SrLa3As3S (P-6m2)

This crystal was built from BaLa3As3S (P-6m2; itself a randomly generated crystal) by replacing Ba by Sr.

We optimised the atoms and lattice with plane-wave PBEsol in our DFT code, keeping the symmetry. We then ran the hybrid HSE06 (VASP) and r2SCAN (VASP) on the result. For comparison we relaxed it with the machine-learned potential MACE-MPA-0.

Computing times, on virtual CPUs of a shared Intel Xeon (Granite Rapids) server
Method | k-points | One run
PBEsol (our DFT code) | 6×6×2 | 40 s on 1 CPU
r2SCAN (VASP) | 6×6×2 | not given
HSE06 (VASP) | 3×3×1 | not given
MACE-MPA-0 | n/a | under 1 s on 1 CPU
One run is the wall time to compute the 8-atom cell from scratch, at fixed geometry with those k-points, plus any analysis of its bands, orbitals and charges, which differs between methods.

A machine-learned potential finds that this structure, once disturbed, distorts and gains at least 272 meV per atom. The formation energy's elemental references include the S8 molecule.

The crystal is hexagonal, P-6m2 (No. 187), with a = 5.084 Å, c = 11.773 Å. Its sites are S 1b (0, 0, 1/2); As 2i (2/3, 1/3, 0.2637), 1a (0, 0, 0); Sr 1d (1/3, 2/3, 1/2); La 1e (2/3, 1/3, 0), 2g (0, 0, 0.2570). Sr has 3 S at 2.94 Å.

At 0 K, PBEsol finds it unstable against strain.

Property | Method and value
Band gap (eV) | PBEsol gives 0.64, HSE06 gives 1.11, r2SCAN gives 0.95
Formation energy (eV/atom) | PBEsol gives −1.364, MACE-MPA-0 gives −1.450
Volume per atom (Å³) | PBEsol gives 32.94, MACE-MPA-0 gives 33.65
Harmonic-mean electron mass (m_e) | PBEsol gives 0.906
Harmonic-mean hole mass (m_e) | PBEsol gives 0.34
Highest TO phonon at Γ (cm⁻¹) | PBEsol gives 261, MACE-MPA-0 gives 246

In PBEsol the gap is indirect; the valence edge is mainly As p and La f; the conduction edge is mainly La d. The hybrid HSE06@PBE in the program GPAW has no result, as it didn't converge within the allowed steps.